Relaxed surfaces of RaPtSi (P213)

Miller indices refer to the conventional cell with roughly a = 6.8 Å. A slab's termination, or an adsorbate's site, needn't be the most stable one. Unless it was free, the lattice is the bulk crystal's, which may come from another functional.

A (110) slab with Ra2 beyond the crystal's formula (Pt8Ra10Si8), relaxed in r2SCAN:
26
Lattice="6.7741 0 0 0 9.5801 0 0 0 25.7713" pbc="T T F"
Ra 4.426 7.274 8.043
Ra 0.949 4.794 8.29
Ra 2.37 1.06 9.213
Si 4.476 3.917 9.371
Pt 0.565 8.044 9.511
Si 5.693 0.057 10.18
Pt 6.148 2.422 10.193
Si 2.401 7.168 10.719
Pt 2.726 4.78 10.765
Si 1.014 3.316 11.704
Pt 4.012 8.702 11.667
Ra 5.846 6.115 11.751
Ra 4.314 2.387 12.767
Ra 0.927 0.008 13.004
Ra 2.459 5.86 14.02
Pt 0.625 3.273 14.104
Si 4.402 8.659 14.067
Pt 6.113 7.195 15.007
Si 5.788 4.807 15.052
Si 2.306 2.338 15.591
Pt 2.761 9.553 15.578
Pt 3.953 3.931 16.26
Si 1.089 8.058 16.4
Ra 5.757 1.335 16.558
Ra 4.336 7.181 17.481
Ra 1.039 4.701 17.728

A (110) slab with Ra4 beyond the crystal's formula (Pt8Ra12Si8), relaxed in r2SCAN:
28
Lattice="6.7741 0 0 0 9.5801 0 0 0 27.8951" pbc="T T F"
Ra 5.679 1.569 8.06
Ra 4.392 7.179 9.098
Ra 1.044 4.913 9.325
Ra 2.399 1.053 10.406
Si 4.485 3.92 10.365
Pt 0.555 8.068 10.552
Si 5.658 0.031 11.247
Pt 6.153 2.406 11.233
Pt 2.741 4.777 11.814
Si 2.386 7.17 11.786
Si 1.039 3.323 12.753
Ra 5.851 6.09 12.793
Pt 4.007 8.675 12.755
Ra 4.308 2.389 13.821
Ra 0.921 0.006 14.074
Pt 0.62 3.3 15.14
Ra 2.464 5.885 15.103
Si 4.426 8.652 15.142
Si 5.773 4.805 16.109
Pt 6.128 7.198 16.081
Si 2.271 2.364 16.648
Pt 2.766 9.569 16.662
Pt 3.942 3.908 17.343
Ra 5.787 1.342 17.489
Si 1.098 8.055 17.53
Ra 4.431 7.062 18.57
Ra 1.005 4.796 18.797
Ra 2.292 0.826 19.835

A (110) slab with Pt4Ra10 beyond the crystal's formula (Pt18Ra24Si14), relaxed in r2SCAN:
56
Lattice="6.7741 0 0 0 19.1601 0 0 0 27.8951" pbc="T T F"
Ra 5.375 2.005 7.999
Ra 5.59 11.197 8.028
Ra 4.394 7.125 9.064
Ra 4.392 16.821 9.06
Ra 1.061 14.478 9.289
Ra 1.098 4.893 9.366
Pt 4.568 4.08 10.192
Si 4.442 13.507 10.339
Ra 2.347 1.062 10.43
Ra 2.351 10.636 10.394
Pt 0.577 17.592 10.547
Pt 0.513 8.084 10.591
Si 5.608 9.641 11.226
Pt 6.118 12.002 11.217
Si 5.676 19.151 11.203
Pt 6.288 2.29 11.266
Si 2.367 7.232 11.804
Pt 2.715 14.345 11.814
Si 2.406 16.729 11.775
Pt 2.589 4.859 11.951
Ra 5.782 6.05 12.738
Si 1.008 12.901 12.746
Pt 4.004 18.262 12.692
Si 1.032 3.291 12.832
Pt 3.996 8.715 12.762
Ra 5.824 15.651 12.758
Ra 4.312 2.417 13.781
Ra 4.262 11.968 13.819
Ra 0.875 9.587 14.076
Ra 0.925 19.138 14.115
Ra 2.437 5.904 15.137
Si 4.395 8.654 15.149
Pt 0.609 12.84 15.133
Si 4.419 18.264 15.063
Pt 0.617 3.293 15.203
Ra 2.395 15.505 15.157
Pt 5.976 16.696 15.944
Si 5.793 4.826 16.12
Pt 6.102 7.211 16.081
Si 5.754 14.324 16.091
Pt 2.901 0.105 16.629
Si 2.289 2.404 16.692
Pt 2.731 9.553 16.678
Si 2.221 11.914 16.67
Pt 3.964 3.963 17.348
Pt 3.9 13.471 17.304
Ra 5.734 1.334 17.465
Ra 5.738 10.919 17.501
Si 1.055 8.048 17.556
Pt 1.181 17.475 17.703
Ra 4.485 16.663 18.529
Ra 4.448 7.077 18.606
Ra 1.004 4.734 18.835
Ra 1.006 14.43 18.831
Ra 1.988 0.39 19.896
Ra 2.203 10.359 19.867

A (110) slab with Ra10Si4 beyond the crystal's formula (Pt14Ra24Si18), relaxed in r2SCAN:
56
Lattice="6.7741 0 0 0 19.1601 0 0 0 27.8951" pbc="T T F"
Ra 5.736 1.606 8.043
Ra 5.617 11.11 8.022
Ra 4.422 7.159 9.102
Ra 4.33 16.757 9.111
Ra 1.08 4.953 9.328
Ra 0.979 14.382 9.297
Si 4.421 13.457 10.349
Si 4.563 3.965 10.375
Ra 2.383 10.604 10.401
Si 0.559 17.532 10.41
Ra 2.534 1.141 10.459
Pt 0.554 8.068 10.559
Si 5.752 0.069 11.228
Si 5.647 9.609 11.243
Pt 6.123 11.985 11.215
Pt 6.214 2.434 11.273
Pt 2.772 4.774 11.832
Si 2.395 7.17 11.778
Pt 2.698 14.371 11.782
Si 2.392 16.77 11.825
Si 1.019 12.895 12.738
Pt 4.09 18.249 12.713
Si 1.088 3.336 12.781
Ra 5.859 6.098 12.796
Pt 4.002 8.681 12.764
Ra 5.835 15.617 12.785
Ra 4.284 11.965 13.824
Ra 4.351 2.412 13.877
Ra 0.964 19.143 14.018
Ra 0.897 9.59 14.071
Ra 2.448 5.938 15.11
Pt 0.615 12.874 15.131
Ra 2.472 15.458 15.1
Si 4.475 18.219 15.114
Pt 0.703 3.307 15.182
Si 4.406 8.66 15.157
Si 5.779 4.785 16.07
Pt 6.085 7.184 16.113
Si 5.782 14.385 16.117
Pt 6.159 16.781 16.063
Pt 2.826 19.121 16.622
Si 2.365 2.326 16.667
Pt 2.736 9.57 16.68
Si 2.26 11.947 16.652
Pt 3.941 13.487 17.337
Ra 5.921 1.254 17.436
Si 3.946 4.023 17.485
Si 1.034 8.098 17.546
Ra 5.77 10.951 17.494
Si 1.176 17.59 17.52
Ra 4.366 7.173 18.598
Ra 4.467 16.602 18.567
Ra 0.943 4.798 18.784
Ra 1.035 14.396 18.793
Ra 2.348 0.789 19.852
Ra 2.23 10.445 19.873

A (110) slab with Pt6Ra12 beyond the crystal's formula (Pt18Ra24Si12), relaxed in r2SCAN:
54
Lattice="9.5801 0 0 0 13.5483 0 0 0 27.8951" pbc="T T F"
Ra 2.062 8.322 7.901
Ra 0.714 0.253 8.023
Ra 7.31 9.292 8.992
Ra 7.073 2.606 9.077
Ra 4.75 12.405 9.296
Ra 4.922 5.949 9.46
Pt 4.128 9.064 10.117
Ra 1.127 4.387 10.32
Pt 8.004 13.026 10.387
Pt 8.051 6.194 10.525
Ra 1.172 10.977 10.652
Pt 2.109 0.382 11.244
Si 9.464 1.177 11.164
Pt 2.271 7.352 11.246
Si 9.552 7.86 11.226
Si 7.241 4.408 11.805
Si 7.278 11.211 11.766
Pt 4.911 11.019 11.966
Pt 4.898 4.328 12.078
Ra 6.038 1.049 12.718
Pt 8.716 2.806 12.731
Ra 6.04 7.85 12.726
Pt 8.718 9.552 12.737
Si 3.211 5.814 12.815
Si 3.307 12.55 12.819
Ra 2.428 2.49 13.709
Ra 2.438 9.269 13.867
Ra 9.523 12.664 14.094
Ra 9.546 5.871 14.174
Si 8.686 2.398 15.097
Si 8.737 9.193 15.121
Ra 5.934 4.428 15.214
Pt 3.251 6.19 15.195
Ra 5.933 11.242 15.186
Pt 3.262 12.94 15.187
Pt 7.06 0.871 15.916
Pt 7.074 7.695 15.892
Si 4.699 1.065 16.121
Si 4.73 7.777 16.159
Pt 0.293 3.79 16.675
Si 2.524 4.535 16.735
Pt 0.113 10.732 16.68
Si 2.414 11.283 16.746
Ra 1.254 0.858 17.256
Pt 3.909 9.59 17.398
Pt 3.99 2.858 17.536
Ra 1.248 7.729 17.607
Pt 7.85 12.481 17.798
Ra 7.032 9.373 18.474
Ra 7.267 2.222 18.615
Ra 4.953 5.95 18.855
Ra 4.671 12.733 18.919
Ra 1.695 3.651 19.91
Ra 0.385 11.705 19.978

A (110) slab with Pt6Ra10 beyond the crystal's formula (Pt20Ra24Si14), relaxed in r2SCAN:
58
Lattice="9.5801 0 0 0 13.5483 0 0 0 27.8951" pbc="T T F"
Ra 2.311 8.586 7.829
Ra 1.371 0.754 8.039
Pt 3.751 2.816 8.356
Ra 7.053 2.419 9.042
Ra 7.32 9.188 9.006
Ra 4.883 5.795 9.293
Ra 4.919 12.464 9.333
Ra 1.065 4.456 10.155
Pt 4.152 9.07 10.203
Si 3.837 2.247 10.542
Pt 8.138 12.996 10.501
Pt 8.007 6.211 10.591
Ra 1.14 11.114 10.597
Pt 2.339 7.291 11.187
Si 0.035 7.866 11.173
Pt 2.364 0.589 11.333
Si 0.015 1.144 11.262
Si 7.122 4.375 11.78
Si 7.291 11.182 11.785
Pt 4.739 4.029 11.855
Pt 4.916 11.041 11.99
Pt 8.667 2.801 12.703
Si 3.31 5.747 12.743
Ra 6.056 7.797 12.688
Pt 8.744 9.519 12.739
Ra 6.107 0.922 12.833
Si 3.303 12.542 12.904
Ra 2.35 2.511 13.841
Ra 2.452 9.23 13.813
Ra 0.014 5.883 14.001
Ra 9.567 12.62 14.185
Si 8.632 2.385 15.082
Ra 5.84 4.32 15.1
Pt 3.294 6.179 15.128
Si 8.725 9.121 15.123
Ra 5.969 11.167 15.226
Pt 3.266 12.932 15.282
Pt 7.245 7.431 15.996
Si 4.86 7.746 16.048
Pt 7.065 0.878 16.058
Si 4.695 1.055 16.227
Pt 0.019 4.004 16.594
Si 2.363 4.57 16.649
Pt 0.092 10.637 16.726
Si 2.395 11.221 16.741
Si 8.146 5.688 17.329
Pt 4.005 9.556 17.292
Ra 1.267 0.965 17.397
Pt 3.824 2.897 17.458
Ra 1.35 7.839 17.682
Pt 7.881 12.411 17.717
Ra 7.139 9.109 18.607
Ra 7.045 2.429 18.667
Ra 4.834 5.893 18.867
Ra 4.723 12.517 18.931
Pt 8.034 6.007 19.56
Ra 1.037 4.192 19.893
Ra 0.055 11.973 20.138
